Relaxed crystal structures

Ba5Zn5Tl (P-6m2), relaxed in r2SCAN:
{"group": "P-6m2", "cell": {"a": 6.052, "c": 11.05}, "sites": [["Ba", "1a", 0, 0, 0], ["Ba", "2h", "1/3", "2/3", 0.3323], ["Ba", "2i", "2/3", "1/3", 0.1956], ["Zn", "2g", 0, 0, 0.3541], ["Zn", "3k", 0.8077, 0.1923, 0.5], ["Tl", "1c", "1/3", "2/3", 0]]}

Ba5PtGa5 (P-6m2), relaxed in r2SCAN:
{"group": "P-6m2", "cell": {"a": 5.954, "c": 10.529}, "sites": [["Ba", "1a", 0, 0, 0], ["Ba", "2h", "1/3", "2/3", 0.312], ["Ba", "2i", "2/3", "1/3", 0.2037], ["Ga", "2g", 0, 0, 0.3263], ["Ga", "3k", 0.8156, 0.1844, 0.5], ["Pt", "1c", "1/3", "2/3", 0]]}

Ba5IrGa5 (P-6m2), relaxed in r2SCAN:
{"group": "P-6m2", "cell": {"a": 6.026, "c": 10.124}, "sites": [["Ba", "1a", 0, 0, 0], ["Ba", "2h", "1/3", "2/3", 0.3026], ["Ba", "2i", "2/3", "1/3", 0.1907], ["Ga", "2g", 0, 0, 0.3359], ["Ga", "3k", 0.8096, 0.1904, 0.5], ["Ir", "1c", "1/3", "2/3", 0]]}

Ba5Pt5Ga (Amm2), relaxed in r2SCAN:
{"group": "Amm2", "cell": {"a": 4.513, "b": 4.506, "c": 31.392}, "sites": [["Ba", "2a", 0, 0, 0], ["Ba", "2a", 0, 0, 0.6256], ["Ba", "2b", 0.5, 0, 0.2077], ["Ba", "2b", 0.5, 0, 0.8105], ["Ba", "2a", 0, 0, 0.3916], ["Ga", "2b", 0.5, 0, 0.5484], ["Pt", "2b", 0.5, 0, 0.086], ["Pt", "2a", 0, 0, 0.729], ["Pt", "2a", 0, 0, 0.2854], ["Pt", "2b", 0.5, 0, 0.9181], ["Pt", "2b", 0.5, 0, 0.471]]}

Ba5Rh5Sn (P-6m2), relaxed in r2SCAN:
{"group": "P-6m2", "cell": {"a": 5.936, "c": 10.491}, "sites": [["Ba", "1a", 0, 0, 0], ["Ba", "2h", "1/3", "2/3", 0.3391], ["Ba", "2i", "2/3", "1/3", 0.2059], ["Rh", "2g", 0, 0, 0.3455], ["Rh", "3k", 0.8104, 0.1896, 0.5], ["Sn", "1c", "1/3", "2/3", 0]]}

Ba5Rh5Ga (Amm2), relaxed in r2SCAN:
{"group": "Amm2", "cell": {"a": 4.882, "b": 4.523, "c": 28.808}, "sites": [["Ba", "2a", 0, 0, 0], ["Ba", "2a", 0, 0, 0.6208], ["Ba", "2b", 0.5, 0, 0.1976], ["Ba", "2b", 0.5, 0, 0.8075], ["Ba", "2a", 0, 0, 0.386], ["Ga", "2b", 0.5, 0, 0.5424], ["Rh", "2b", 0.5, 0, 0.0803], ["Rh", "2a", 0, 0, 0.736], ["Rh", "2a", 0, 0, 0.2661], ["Rh", "2b", 0.5, 0, 0.9236], ["Rh", "2b", 0.5, 0, 0.4569]]}

Ba5Ir5Ga (Amm2), relaxed in r2SCAN:
{"group": "Amm2", "cell": {"a": 4.966, "b": 4.535, "c": 28.589}, "sites": [["Ba", "2a", 0, 0, 0], ["Ba", "2a", 0, 0, 0.6191], ["Ba", "2b", 0.5, 0, 0.1937], ["Ba", "2b", 0.5, 0, 0.8065], ["Ba", "2a", 0, 0, 0.3835], ["Ga", "2b", 0.5, 0, 0.5413], ["Ir", "2b", 0.5, 0, 0.0792], ["Ir", "2a", 0, 0, 0.736], ["Ir", "2a", 0, 0, 0.263], ["Ir", "2b", 0.5, 0, 0.9245], ["Ir", "2b", 0.5, 0, 0.4535]]}

BaIr (Cmcm), no spin, relaxed in r2SCAN:
{"group": "Cmcm", "cell": {"a": 4.984, "b": 10.773, "c": 4.612}, "sites": [["Ba", "4c", 0, 0.1472, 0.25], ["Ir", "4c", 0, 0.466, 0.25]]}

Ba5Pd5Pt (Amm2), relaxed in r2SCAN:
{"group": "Amm2", "cell": {"a": 4.491, "b": 4.624, "c": 30.843}, "sites": [["Ba", "2a", 0, 0, 0], ["Ba", "2a", 0, 0, 0.612], ["Ba", "2b", 0.5, 0, 0.1937], ["Ba", "2b", 0.5, 0, 0.8008], ["Ba", "2a", 0, 0, 0.3857], ["Pd", "2b", 0.5, 0, 0.5409], ["Pt", "2b", 0.5, 0, 0.0858], ["Pd", "2a", 0, 0, 0.7225], ["Pd", "2a", 0, 0, 0.2737], ["Pd", "2b", 0.5, 0, 0.9116], ["Pd", "2b", 0.5, 0, 0.4565]]}

Ba5Ni5Bi (P-6m2), relaxed in r2SCAN:
{"group": "P-6m2", "cell": {"a": 5.839, "c": 10.579}, "sites": [["Ba", "1a", 0, 0, 0], ["Ba", "2h", "1/3", "2/3", 0.3429], ["Ba", "2i", "2/3", "1/3", 0.2288], ["Ni", "2g", 0, 0, 0.3834], ["Ni", "3k", 0.8016, 0.1984, 0.5], ["Bi", "1c", "1/3", "2/3", 0]]}

Ba5AuGa5 (P-6m2), relaxed in r2SCAN:
{"group": "P-6m2", "cell": {"a": 5.966, "c": 10.886}, "sites": [["Ba", "1a", 0, 0, 0], ["Ba", "2h", "1/3", "2/3", 0.327], ["Ba", "2i", "2/3", "1/3", 0.2124], ["Ga", "2g", 0, 0, 0.3266], ["Ga", "3k", 0.8182, 0.1818, 0.5], ["Au", "1c", "1/3", "2/3", 0]]}
